Relaxed structures from a DFT study of these cases:
- HfCl4 adsorbed on a full inhibitor layer of HCOOH (bound by HCOOH → CHO2* + ½ H2; 7.4 per nm²) on bare W(110)
- the reaction HfCl4 → HfCl3* + Cl* at a full inhibitor layer of HCOOH (bound by HCOOH → CHO2* + ½ H2; 7.4 per nm²) on bare W(110)
- the reaction [CHO2]* + HfCl4 → Cl* + [CHO2]HfCl3* at a full inhibitor layer of HCOOH (bound by HCOOH → CHO2* + ½ H2; 7.4 per nm²) on bare W(110)
- HfCl4 adsorbed on a full inhibitor layer of HCOOH (bound by HCOOH → CHO2* + ½ H2; 7.4 per nm²), less one molecule per cell, on bare W(110)
- the reaction HfCl4 → HfCl3* + Cl* at a full inhibitor layer of HCOOH (bound by HCOOH → CHO2* + ½ H2; 7.4 per nm²), less one molecule per cell, on bare W(110)

They can include metastable forms and reference structures, such as a clean host or a free molecule. Learned potentials proposed many of the starting structures, and made any amorphous part.

A slab (C11Cl4H11HfO22W84), relaxed in r2SCAN+rVV10 with the first 42 atoms held:
133
Lattice="12.9382 0 0 -5.9863 11.47 0 0 0 27.5" pbc="T T F"
W 3.862 0.273 6
W 11.586 0.819 6
W 6.373 1.365 6
W 1.159 1.912 6
W 8.883 2.458 6
W 3.669 3.004 6
W -1.545 3.55 6
W 6.179 4.096 6
W 0.965 4.643 6
W 8.69 5.189 6
W 3.476 5.735 6
W -1.738 6.281 6
W 5.986 6.827 6
W 0.772 7.374 6
W 8.497 7.92 6
W 3.283 8.466 6
W -1.931 9.012 6
W 5.793 9.558 6
W 0.579 10.104 6
W -4.635 10.651 6
W 3.09 11.197 6
W 0 0 8.235
W 7.724 0.546 8.235
W 2.51 1.092 8.235
W 10.235 1.639 8.235
W 5.021 2.185 8.235
W -0.193 2.731 8.235
W 7.531 3.277 8.235
W 2.317 3.823 8.235
W 10.042 4.37 8.235
W 4.828 4.916 8.235
W -0.386 5.462 8.235
W 7.338 6.008 8.235
W 2.124 6.554 8.235
W -3.09 7.101 8.235
W 4.635 7.647 8.235
W -0.579 8.193 8.235
W 7.145 8.739 8.235
W 1.931 9.285 8.235
W -3.283 9.832 8.235
W 4.441 10.378 8.235
W -0.772 10.924 8.235
W 3.862 0.266 10.459
W 11.591 0.823 10.466
W 6.366 1.363 10.46
W 1.161 1.906 10.468
W 8.887 2.458 10.459
W 3.661 3.004 10.462
W -1.54 3.547 10.468
W 6.181 4.096 10.467
W 0.962 4.646 10.468
W 8.697 5.188 10.46
W 3.473 5.735 10.461
W -1.739 6.286 10.466
W 5.993 6.827 10.458
W 0.768 7.371 10.467
W 8.494 7.928 10.466
W 3.291 8.464 10.462
W -1.93 9.012 10.458
W 5.786 9.564 10.464
W 0.58 10.098 10.47
W -4.632 10.652 10.468
W 3.083 11.198 10.462
W 12.915 0.041 12.677
W 7.74 0.523 12.657
W 2.491 1.086 12.686
W 10.203 1.678 12.675
W 5.036 2.17 12.65
W -0.232 2.738 12.685
W 7.518 3.286 12.659
W 2.36 3.809 12.675
W 9.999 4.379 12.672
W 4.845 4.909 12.658
W -0.344 5.459 12.68
W 7.32 6.023 12.66
W 2.158 6.512 12.674
W -3.068 7.095 12.668
W 4.632 7.673 12.67
W -0.564 8.163 12.692
W 7.145 8.723 12.666
W 1.933 9.292 12.67
W -3.291 9.841 12.681
W 4.443 10.364 12.67
W -0.797 10.926 12.686
O 7.977 0.577 14.719
O 9.958 1.603 14.744
O 5.251 2.267 14.722
O 7.294 3.158 14.728
O 2.437 3.57 14.748
O 9.938 4.617 14.744
O 5.068 5.041 14.733
O 7.109 5.944 14.735
O 2.406 6.586 14.742
O -3.126 6.845 14.738
O 4.387 7.619 14.742
O 7.371 8.778 14.744
O 1.707 9.201 14.731
O -3.522 9.668 14.739
O 4.681 10.455 14.738
O -0.722 10.992 14.707
O 6.69 11.431 14.75
O 2.548 1.341 14.753
O -0.264 2.987 14.752
O -0.308 5.219 14.75
O -0.317 8.259 14.751
C 8.963 1.08 15.321
C 2.53 2.459 15.339
C 6.28 2.682 15.318
C -0.286 4.104 15.338
C 6.08 5.519 15.322
C 9.846 5.732 15.329
C 3.392 7.112 15.327
C 0.699 8.731 15.33
C -4.531 9.194 15.33
C 5.682 10.942 15.329
C -1.162 11.14 15.872
H -2.22 10.946 16.06
H 8.953 1.054 16.415
H 2.602 2.464 16.43
H 6.29 2.627 16.41
H -0.284 4.104 16.431
H 6.061 5.562 16.415
H 9.798 5.734 16.421
H 3.382 7.131 16.421
H 0.711 8.739 16.424
H -4.5 9.149 16.423
H 5.675 10.94 16.423
O 5.579 0.004 16.822
Cl 1.888 10.476 18.555
Cl -2.107 9.85 18.715
Cl 5.388 2.206 18.885
Hf -0.276 11.331 18.943
Cl -0.21 11.184 21.281

A slab (C11Cl4H11HfO22W84), relaxed in r2SCAN+rVV10 with the first 42 atoms held:
133
Lattice="12.9382 0 0 -5.9863 11.47 0 0 0 27.5" pbc="T T F"
W 3.862 0.273 6
W 11.586 0.819 6
W 6.373 1.365 6
W 1.159 1.912 6
W 8.883 2.458 6
W 3.669 3.004 6
W -1.545 3.55 6
W 6.179 4.096 6
W 0.965 4.643 6
W 8.69 5.189 6
W 3.476 5.735 6
W -1.738 6.281 6
W 5.986 6.827 6
W 0.772 7.374 6
W 8.497 7.92 6
W 3.283 8.466 6
W -1.931 9.012 6
W 5.793 9.558 6
W 0.579 10.104 6
W -4.635 10.651 6
W 3.09 11.197 6
W 0 0 8.235
W 7.724 0.546 8.235
W 2.51 1.092 8.235
W 10.235 1.639 8.235
W 5.021 2.185 8.235
W -0.193 2.731 8.235
W 7.531 3.277 8.235
W 2.317 3.823 8.235
W 10.042 4.37 8.235
W 4.828 4.916 8.235
W -0.386 5.462 8.235
W 7.338 6.008 8.235
W 2.124 6.554 8.235
W -3.09 7.101 8.235
W 4.635 7.647 8.235
W -0.579 8.193 8.235
W 7.145 8.739 8.235
W 1.931 9.285 8.235
W -3.283 9.832 8.235
W 4.441 10.378 8.235
W -0.772 10.924 8.235
W 3.861 0.267 10.457
W 11.59 0.823 10.465
W 6.365 1.362 10.463
W 1.161 1.907 10.467
W 8.885 2.457 10.46
W 3.662 3.003 10.463
W -1.542 3.548 10.466
W 6.18 4.095 10.468
W 0.962 4.646 10.465
W 8.696 5.189 10.461
W 3.474 5.735 10.46
W -1.74 6.286 10.465
W 5.994 6.827 10.459
W 0.769 7.372 10.466
W 8.495 7.929 10.466
W 3.292 8.464 10.462
W -1.929 9.013 10.457
W 5.788 9.565 10.465
W 0.581 10.097 10.469
W -4.631 10.652 10.468
W 3.082 11.198 10.463
W 12.913 0.041 12.675
W 7.74 0.521 12.663
W 2.485 1.092 12.687
W 10.201 1.678 12.674
W 5.033 2.164 12.656
W -0.236 2.741 12.68
W 7.514 3.286 12.661
W 2.359 3.817 12.671
W 9.997 4.38 12.672
W 4.845 4.907 12.658
W -0.346 5.459 12.677
W 7.32 6.025 12.661
W 2.159 6.512 12.669
W -3.068 7.098 12.669
W 4.636 7.674 12.67
W -0.563 8.158 12.69
W 7.149 8.725 12.671
W 1.938 9.292 12.672
W -3.284 9.845 12.685
W 4.444 10.365 12.674
W -0.791 10.923 12.686
O 7.978 0.582 14.731
O 2.463 1.38 14.744
O 9.958 1.611 14.744
O 5.247 2.243 14.737
O -0.275 2.988 14.747
O 7.283 3.154 14.734
O 2.414 3.607 14.744
O 9.934 4.618 14.744
O 5.068 5.034 14.735
O -0.314 5.219 14.746
O 7.106 5.944 14.736
O 2.408 6.578 14.736
O -3.124 6.846 14.739
O 4.387 7.614 14.742
O -0.307 8.237 14.741
O 7.388 8.795 14.746
O 1.713 9.185 14.727
O -3.503 9.681 14.746
O 4.687 10.459 14.743
O -0.621 10.9 14.718
O 6.694 11.44 14.744
C 8.963 1.097 15.326
C 2.455 2.494 15.336
C 6.279 2.664 15.327
C -0.296 4.104 15.334
C 6.079 5.516 15.322
C 9.846 5.733 15.329
C 3.393 7.102 15.323
C 0.699 8.724 15.326
C -4.517 9.217 15.335
C 5.691 10.949 15.33
H 3.723 0.039 15.749
C -1.229 11.172 15.787
H 8.95 1.098 16.42
H 2.481 2.485 16.43
H 6.307 2.595 16.419
H -0.298 4.104 16.428
H 6.06 5.559 16.415
H 9.801 5.735 16.421
H 3.383 7.112 16.417
H 0.693 8.742 16.419
H -4.498 9.192 16.428
H 5.692 10.948 16.424
O -0.655 11.046 16.899
Cl 2.637 0.086 18.215
Cl 6.39 1.555 18.923
Hf -1.123 11.219 18.974
Cl -0.318 9.018 19.139
Cl 4.296 0.005 21.236

A slab (C11H11O22W84), relaxed in r2SCAN+rVV10 with the first 42 atoms held:
128
Lattice="12.9382 0 0 -5.9863 11.47 0 0 0 25" pbc="T T F"
W 3.862 0.273 6
W 11.586 0.819 6
W 6.373 1.365 6
W 1.159 1.912 6
W 8.883 2.458 6
W 3.669 3.004 6
W -1.545 3.55 6
W 6.179 4.096 6
W 0.965 4.643 6
W 8.69 5.189 6
W 3.476 5.735 6
W -1.738 6.281 6
W 5.986 6.827 6
W 0.772 7.374 6
W 8.497 7.92 6
W 3.283 8.466 6
W -1.931 9.012 6
W 5.793 9.558 6
W 0.579 10.104 6
W -4.635 10.651 6
W 3.09 11.197 6
W 0 0 8.235
W 7.724 0.546 8.235
W 2.51 1.092 8.235
W 10.235 1.639 8.235
W 5.021 2.185 8.235
W -0.193 2.731 8.235
W 7.531 3.277 8.235
W 2.317 3.823 8.235
W 10.042 4.37 8.235
W 4.828 4.916 8.235
W -0.386 5.462 8.235
W 7.338 6.008 8.235
W 2.124 6.554 8.235
W -3.09 7.101 8.235
W 4.635 7.647 8.235
W -0.579 8.193 8.235
W 7.145 8.739 8.235
W 1.931 9.285 8.235
W -3.283 9.832 8.235
W 4.441 10.378 8.235
W -0.772 10.924 8.235
W 3.861 0.267 10.459
W 11.59 0.823 10.464
W 6.361 1.357 10.467
W 1.16 1.908 10.468
W 8.885 2.457 10.46
W 3.661 3.003 10.462
W -1.542 3.548 10.467
W 6.181 4.096 10.467
W 0.962 4.646 10.465
W 8.696 5.189 10.461
W 3.475 5.735 10.459
W -1.74 6.286 10.465
W 5.995 6.827 10.458
W 0.77 7.373 10.466
W 8.495 7.929 10.466
W 3.293 8.462 10.461
W -1.926 9.019 10.465
W 5.788 9.564 10.464
W 0.581 10.097 10.468
W -4.631 10.653 10.469
W 3.082 11.197 10.462
W 5.03 2.164 12.649
W 12.915 0.041 12.673
W 7.738 0.518 12.655
W 2.483 1.093 12.688
W 10.203 1.678 12.671
W -0.236 2.74 12.68
W 7.518 3.29 12.658
W 2.359 3.815 12.669
W 9.999 4.378 12.671
W 4.845 4.909 12.654
W -0.345 5.459 12.675
W 7.321 6.024 12.66
W 2.158 6.514 12.667
W -3.07 7.094 12.666
W 4.636 7.672 12.668
W -0.562 8.162 12.686
W 7.147 8.725 12.667
W 1.94 9.289 12.669
W -3.288 9.85 12.685
W 4.441 10.365 12.667
W -0.798 10.929 12.753
O 7.976 0.578 14.722
O 9.959 1.606 14.746
O 5.244 2.25 14.732
O 7.287 3.151 14.74
O 2.426 3.604 14.748
O 9.936 4.612 14.749
O 5.067 5.034 14.737
O 7.108 5.942 14.741
O 2.404 6.581 14.741
O -3.123 6.843 14.742
O 4.388 7.615 14.745
O -0.309 8.241 14.743
O 7.378 8.785 14.748
O 1.711 9.197 14.727
O -3.511 9.676 14.75
O 4.681 10.455 14.742
O -0.677 10.92 14.706
O 2.477 1.372 14.755
O -0.27 2.988 14.753
O -0.311 5.222 14.75
O 6.691 11.437 14.751
C 8.962 1.085 15.318
C 2.476 2.49 15.336
C 6.279 2.658 15.321
C -0.292 4.106 15.335
C 6.078 5.517 15.321
C 9.845 5.729 15.328
C 3.391 7.104 15.323
C 0.69 8.749 15.322
C -4.522 9.202 15.331
C 5.684 10.944 15.327
C -1.122 11.213 15.912
H -2.192 11.452 15.937
H 8.949 1.07 16.412
H 2.521 2.492 16.429
H 6.304 2.572 16.412
H -0.294 4.108 16.429
H 6.057 5.563 16.415
H 9.792 5.73 16.421
H 3.383 7.113 16.418
H 0.677 8.798 16.412
H -4.499 9.156 16.424
H 5.68 10.943 16.422
O -0.417 11.2 16.897

A slab (C11H11O22W84), relaxed in r2SCAN+rVV10 with the first 42 atoms held:
128
Lattice="12.9382 0 0 -5.9863 11.47 0 0 0 25" pbc="T T F"
W 3.862 0.273 6
W 11.586 0.819 6
W 6.373 1.365 6
W 1.159 1.912 6
W 8.883 2.458 6
W 3.669 3.004 6
W -1.545 3.55 6
W 6.179 4.096 6
W 0.965 4.643 6
W 8.69 5.189 6
W 3.476 5.735 6
W -1.738 6.281 6
W 5.986 6.827 6
W 0.772 7.374 6
W 8.497 7.92 6
W 3.283 8.466 6
W -1.931 9.012 6
W 5.793 9.558 6
W 0.579 10.104 6
W -4.635 10.651 6
W 3.09 11.197 6
W 0 0 8.235
W 7.724 0.546 8.235
W 2.51 1.092 8.235
W 10.235 1.639 8.235
W 5.021 2.185 8.235
W -0.193 2.731 8.235
W 7.531 3.277 8.235
W 2.317 3.823 8.235
W 10.042 4.37 8.235
W 4.828 4.916 8.235
W -0.386 5.462 8.235
W 7.338 6.008 8.235
W 2.124 6.554 8.235
W -3.09 7.101 8.235
W 4.635 7.647 8.235
W -0.579 8.193 8.235
W 7.145 8.739 8.235
W 1.931 9.285 8.235
W -3.283 9.832 8.235
W 4.441 10.378 8.235
W -0.772 10.924 8.235
W 3.862 0.266 10.461
W 11.59 0.823 10.464
W 6.361 1.357 10.466
W 1.16 1.908 10.467
W 8.885 2.457 10.46
W 3.661 3.003 10.461
W -1.542 3.548 10.467
W 6.181 4.096 10.467
W 0.962 4.646 10.465
W 8.696 5.189 10.46
W 3.474 5.734 10.46
W -1.74 6.286 10.465
W 5.994 6.827 10.458
W 0.77 7.373 10.466
W 8.495 7.929 10.466
W 3.292 8.463 10.461
W -1.926 9.019 10.464
W 5.788 9.564 10.463
W 0.58 10.098 10.47
W -4.631 10.653 10.469
W 3.082 11.197 10.461
W 5.029 2.165 12.648
W 12.915 0.041 12.673
W 7.74 0.519 12.654
W 2.483 1.093 12.686
W 10.203 1.678 12.671
W -0.236 2.74 12.68
W 7.517 3.289 12.658
W 2.358 3.815 12.669
W 9.998 4.379 12.67
W 4.845 4.909 12.654
W -0.346 5.459 12.675
W 7.322 6.023 12.659
W 2.158 6.515 12.668
W -3.069 7.096 12.666
W 4.636 7.672 12.667
W -0.56 8.161 12.687
W 7.147 8.724 12.665
W 1.94 9.29 12.67
W -3.287 9.851 12.683
W 4.442 10.364 12.667
W -0.797 10.928 12.755
O 7.98 0.578 14.72
O 9.961 1.607 14.746
O 5.242 2.252 14.729
O 7.286 3.149 14.739
O 2.426 3.601 14.748
O 9.934 4.613 14.748
O 5.066 5.035 14.737
O 7.108 5.941 14.739
O 2.404 6.583 14.741
O -3.124 6.843 14.742
O 4.388 7.617 14.744
O -0.309 8.245 14.745
O 7.376 8.783 14.746
O 1.711 9.199 14.727
O -3.513 9.674 14.748
O 4.681 10.454 14.742
O -0.678 10.924 14.708
O 2.482 1.369 14.753
O -0.271 2.988 14.753
O -0.312 5.222 14.751
O 6.691 11.435 14.75
C 8.964 1.086 15.317
C 2.48 2.486 15.334
C 6.278 2.655 15.319
C -0.293 4.106 15.334
C 6.078 5.516 15.32
C 9.844 5.729 15.328
C 3.391 7.106 15.323
C 0.689 8.755 15.323
C -4.524 9.2 15.329
C 5.684 10.944 15.326
C -1.124 11.223 15.912
H -2.205 11.402 15.943
H 8.95 1.072 16.411
H 2.526 2.487 16.428
H 6.303 2.563 16.41
H -0.296 4.107 16.429
H 6.058 5.563 16.414
H 9.793 5.73 16.421
H 3.383 7.117 16.418
H 0.674 8.812 16.414
H -4.502 9.154 16.422
H 5.68 10.942 16.421
O -0.41 11.273 16.89

A slab (C11Cl4H11HfO22W84), relaxed in r2SCAN+rVV10 with the first 42 atoms held:
133
Lattice="12.9382 0 0 -5.9863 11.47 0 0 0 27.5" pbc="T T F"
W 3.862 0.273 6
W 11.586 0.819 6
W 6.373 1.365 6
W 1.159 1.912 6
W 8.883 2.458 6
W 3.669 3.004 6
W -1.545 3.55 6
W 6.179 4.096 6
W 0.965 4.643 6
W 8.69 5.189 6
W 3.476 5.735 6
W -1.738 6.281 6
W 5.986 6.827 6
W 0.772 7.374 6
W 8.497 7.92 6
W 3.283 8.466 6
W -1.931 9.012 6
W 5.793 9.558 6
W 0.579 10.104 6
W -4.635 10.651 6
W 3.09 11.197 6
W 0 0 8.235
W 7.724 0.546 8.235
W 2.51 1.092 8.235
W 10.235 1.639 8.235
W 5.021 2.185 8.235
W -0.193 2.731 8.235
W 7.531 3.277 8.235
W 2.317 3.823 8.235
W 10.042 4.37 8.235
W 4.828 4.916 8.235
W -0.386 5.462 8.235
W 7.338 6.008 8.235
W 2.124 6.554 8.235
W -3.09 7.101 8.235
W 4.635 7.647 8.235
W -0.579 8.193 8.235
W 7.145 8.739 8.235
W 1.931 9.285 8.235
W -3.283 9.832 8.235
W 4.441 10.378 8.235
W -0.772 10.924 8.235
W 3.861 0.27 10.469
W 11.592 0.825 10.463
W 6.363 1.362 10.466
W 1.167 1.912 10.471
W 8.886 2.458 10.455
W 3.664 2.999 10.466
W -1.535 3.55 10.466
W 6.177 4.094 10.469
W 0.968 4.641 10.475
W 8.697 5.187 10.454
W 3.47 5.728 10.472
W -1.738 6.284 10.46
W 5.99 6.826 10.451
W 0.771 7.371 10.466
W 8.495 7.928 10.455
W 3.287 8.466 10.46
W -1.932 9.014 10.457
W 5.783 9.567 10.455
W 0.579 10.099 10.473
W -4.629 10.653 10.471
W 3.081 11.199 10.462
W 7.33 6.023 12.639
W 7.138 8.723 12.641
W 12.912 0.035 12.662
W 7.744 0.53 12.661
W 2.504 1.083 12.709
W 10.212 1.679 12.656
W 5.033 2.163 12.675
W -0.222 2.746 12.694
W 7.517 3.287 12.652
W 2.361 3.801 12.748
W 10.002 4.377 12.662
W 4.854 4.911 12.662
W -0.348 5.466 12.676
W 2.152 6.536 12.671
W -3.064 7.092 12.661
W 4.633 7.68 12.657
W -0.566 8.159 12.68
W 1.922 9.309 12.675
W -3.296 9.81 12.683
W 4.437 10.369 12.666
W -0.783 10.921 12.685
O 8.032 0.619 14.737
O 10.017 1.636 14.737
O 5.277 2.261 14.749
O -0.36 3.021 14.75
O 7.305 3.197 14.735
O 9.926 4.603 14.736
O 5.128 5.094 14.729
O -0.354 5.252 14.738
O 7.172 5.974 14.716
O 2.4 6.717 14.729
O -3.111 6.829 14.718
O 4.423 7.653 14.732
O -0.328 8.215 14.733
O 7.324 8.722 14.699
O 4.674 10.452 14.743
O -0.945 10.909 14.735
O 6.701 11.381 14.74
O 2.586 0.811 14.772
O 1.653 9.247 14.753
O -3.546 9.561 14.757
Cl 2.509 3.86 15.08
C 9.027 1.13 15.322
C 6.29 2.732 15.326
C -0.352 4.141 15.335
C 6.138 5.576 15.31
C 9.849 5.721 15.317
C 3.404 7.195 15.316
C 0.666 8.702 15.33
C -4.555 9.04 15.305
C 5.697 10.892 15.332
H 1.056 1.775 15.701
C 1.899 1.094 15.774
C -0.557 11.242 15.87
H 6.449 0.141 15.992
H 9.028 1.13 16.417
H 6.295 2.73 16.422
H -0.372 4.147 16.427
H 6.116 5.649 16.402
H 9.807 5.737 16.41
H 3.391 7.218 16.41
H 0.665 8.661 16.424
H -4.528 8.849 16.38
H 5.727 10.848 16.425
O 2.136 0.597 16.925
O -1.27 11.154 16.913
Cl -2.104 8.428 17.912
Hf -2.905 10.657 18.05
Cl -5.096 9.928 18.681
Cl 3.803 0.195 20.005

A slab (C11Cl4H11HfO22W84), relaxed in r2SCAN+rVV10 with the first 42 atoms held:
133
Lattice="12.9382 0 0 -5.9863 11.47 0 0 0 27.5" pbc="T T F"
W 3.862 0.273 6
W 11.586 0.819 6
W 6.373 1.365 6
W 1.159 1.912 6
W 8.883 2.458 6
W 3.669 3.004 6
W -1.545 3.55 6
W 6.179 4.096 6
W 0.965 4.643 6
W 8.69 5.189 6
W 3.476 5.735 6
W -1.738 6.281 6
W 5.986 6.827 6
W 0.772 7.374 6
W 8.497 7.92 6
W 3.283 8.466 6
W -1.931 9.012 6
W 5.793 9.558 6
W 0.579 10.104 6
W -4.635 10.651 6
W 3.09 11.197 6
W 0 0 8.235
W 7.724 0.546 8.235
W 2.51 1.092 8.235
W 10.235 1.639 8.235
W 5.021 2.185 8.235
W -0.193 2.731 8.235
W 7.531 3.277 8.235
W 2.317 3.823 8.235
W 10.042 4.37 8.235
W 4.828 4.916 8.235
W -0.386 5.462 8.235
W 7.338 6.008 8.235
W 2.124 6.554 8.235
W -3.09 7.101 8.235
W 4.635 7.647 8.235
W -0.579 8.193 8.235
W 7.145 8.739 8.235
W 1.931 9.285 8.235
W -3.283 9.832 8.235
W 4.441 10.378 8.235
W -0.772 10.924 8.235
W 3.865 0.274 10.452
W 11.585 0.812 10.464
W 6.357 1.358 10.466
W 1.164 1.926 10.473
W 8.888 2.45 10.462
W 3.664 3.017 10.45
W -1.535 3.542 10.478
W 6.179 4.095 10.471
W 0.974 4.649 10.467
W 8.697 5.185 10.457
W 3.471 5.735 10.468
W -1.74 6.28 10.463
W 5.995 6.83 10.46
W 0.771 7.375 10.461
W 8.491 7.923 10.463
W 3.294 8.472 10.471
W -1.928 9.014 10.458
W 5.783 9.556 10.457
W 0.581 10.1 10.464
W -4.647 10.642 10.472
W 3.091 11.197 10.475
W 7.716 0.52 12.648
W 2.534 1.126 12.588
W 7.509 3.294 12.647
W 4.84 4.909 12.645
W -3.26 9.791 12.647
W 6.945 11.46 12.612
W 10.201 1.666 12.697
W 4.996 2.16 12.678
W -0.231 2.761 12.664
W 2.346 3.811 12.732
W 9.995 4.363 12.668
W -0.347 5.466 12.659
W 7.318 6.035 12.657
W 2.147 6.525 12.668
W -3.073 7.073 12.674
W 4.641 7.691 12.665
W -0.556 8.165 12.676
W 7.143 8.741 12.702
W 1.923 9.295 12.667
W 4.475 10.397 12.734
W -0.804 10.93 12.752
Cl 1.303 0.592 14.66
O 7.879 0.582 14.703
O 9.842 1.627 14.708
O 5.257 2.263 14.74
O 7.288 3.179 14.726
O 2.366 3.786 14.749
O 9.919 4.565 14.735
O 5.062 5.047 14.735
O -0.362 5.309 14.723
O 7.096 5.965 14.734
O 2.393 6.615 14.738
O -3.139 6.788 14.737
O 4.388 7.62 14.74
O -0.326 8.252 14.728
O 1.686 9.218 14.724
O -3.394 9.501 14.709
O -0.734 10.911 14.691
O 7.403 8.879 14.767
O 4.508 10.37 14.783
O -0.316 3.089 15.034
C 8.852 1.121 15.303
C 6.295 2.676 15.323
C 6.071 5.537 15.32
C 9.818 5.675 15.327
C 3.383 7.131 15.323
C 0.658 8.778 15.317
C -4.433 9.146 15.329
C -0.374 4.3 15.453
H 3.721 0.201 15.798
O 11.874 0.277 15.843
C 5.102 10.78 15.822
C 2.732 3.322 15.87
C -1.228 11.31 15.858
H 3.682 3.687 16.271
H 8.843 1.156 16.393
H 6.332 2.589 16.413
H 6.052 5.588 16.414
H 9.751 5.667 16.419
H 3.369 7.151 16.417
H 0.625 8.852 16.406
H -4.385 9.084 16.418
O 2.075 2.505 16.54
H -0.427 4.466 16.536
H 4.882 10.24 16.752
Hf 0.061 1.772 16.95
O -0.596 11.264 16.881
Cl 10.752 2.232 17.69
Cl -5.065 11.392 18.123
Cl 0.532 3.39 18.684

A slab (C10Cl4H10HfO20W84), relaxed in r2SCAN+rVV10 with the first 42 atoms held:
129
Lattice="12.9382 0 0 -5.9863 11.47 0 0 0 25" pbc="T T F"
W 3.862 0.273 6
W 11.586 0.819 6
W 6.373 1.365 6
W 1.159 1.912 6
W 8.883 2.458 6
W 3.669 3.004 6
W -1.545 3.55 6
W 6.179 4.096 6
W 0.965 4.643 6
W 8.69 5.189 6
W 3.476 5.735 6
W -1.738 6.281 6
W 5.986 6.827 6
W 0.772 7.374 6
W 8.497 7.92 6
W 3.283 8.466 6
W -1.931 9.012 6
W 5.793 9.558 6
W 0.579 10.104 6
W -4.635 10.651 6
W 3.09 11.197 6
W 0 0 8.235
W 7.724 0.546 8.235
W 2.51 1.092 8.235
W 10.235 1.639 8.235
W 5.021 2.185 8.235
W -0.193 2.731 8.235
W 7.531 3.277 8.235
W 2.317 3.823 8.235
W 10.042 4.37 8.235
W 4.828 4.916 8.235
W -0.386 5.462 8.235
W 7.338 6.008 8.235
W 2.124 6.554 8.235
W -3.09 7.101 8.235
W 4.635 7.647 8.235
W -0.579 8.193 8.235
W 7.145 8.739 8.235
W 1.931 9.285 8.235
W -3.283 9.832 8.235
W 4.441 10.378 8.235
W -0.772 10.924 8.235
W 3.862 0.271 10.471
W 11.594 0.822 10.465
W 6.368 1.367 10.462
W 1.166 1.903 10.469
W 8.888 2.459 10.46
W 3.668 3.006 10.46
W -1.538 3.547 10.467
W 6.182 4.098 10.466
W 0.963 4.643 10.467
W 8.699 5.189 10.462
W 3.473 5.735 10.459
W -1.74 6.286 10.468
W 5.991 6.827 10.455
W 0.765 7.373 10.47
W 8.493 7.924 10.46
W 3.284 8.465 10.463
W -1.939 9.012 10.465
W 5.785 9.565 10.461
W 0.576 10.099 10.477
W -4.629 10.65 10.47
W 3.08 11.199 10.464
W 7.146 8.726 12.642
W 12.919 0.034 12.676
W 7.741 0.525 12.671
W 2.51 1.081 12.674
W 10.211 1.682 12.666
W 5.043 2.181 12.658
W -0.221 2.731 12.686
W 7.527 3.289 12.655
W 2.364 3.795 12.659
W 10.005 4.387 12.678
W 4.846 4.917 12.654
W -0.344 5.447 12.679
W 7.319 6.025 12.655
W 2.162 6.507 12.666
W -3.075 7.11 12.672
W 4.622 7.673 12.665
W -0.567 8.154 12.695
W 1.925 9.292 12.681
W -3.307 9.848 12.679
W 4.436 10.367 12.664
W -0.791 10.926 12.664
O 8.012 0.595 14.741
O 9.989 1.632 14.741
O 5.249 2.355 14.722
O 7.321 3.176 14.733
O 2.42 3.543 14.742
O 5.064 5.062 14.734
O 7.111 5.95 14.736
O 2.419 6.55 14.742
O -3.137 6.879 14.747
O 4.381 7.623 14.741
O -0.284 8.127 14.745
O 7.338 8.708 14.732
O 1.706 9.142 14.748
O 4.653 10.457 14.737
O 6.675 11.401 14.732
O -0.263 2.968 14.757
O 9.942 4.65 14.753
O -0.304 5.201 14.755
O 2.61 1.316 14.942
O -3.662 9.811 14.959
Cl -0.74 10.995 15.133
C 8.999 1.114 15.326
C 6.289 2.738 15.318
C -0.293 4.085 15.341
C 6.077 5.539 15.319
C 9.848 5.764 15.336
C 3.399 7.088 15.323
C 0.72 8.608 15.334
C 5.66 10.939 15.322
C 2.511 2.513 15.427
C -4.663 9.126 15.423
H 8.997 1.115 16.42
H 6.292 2.687 16.41
H -0.307 4.084 16.435
H 6.053 5.593 16.413
H 9.809 5.77 16.429
H 3.398 7.091 16.418
H 0.738 8.556 16.426
H 5.665 10.954 16.415
H 2.511 2.612 16.514
H 8.267 8.923 16.496
Hf -2.772 11.189 16.5
Cl 1.134 0.166 17.56
Cl -2.24 9.25 17.731
Cl 4.397 1.255 17.868
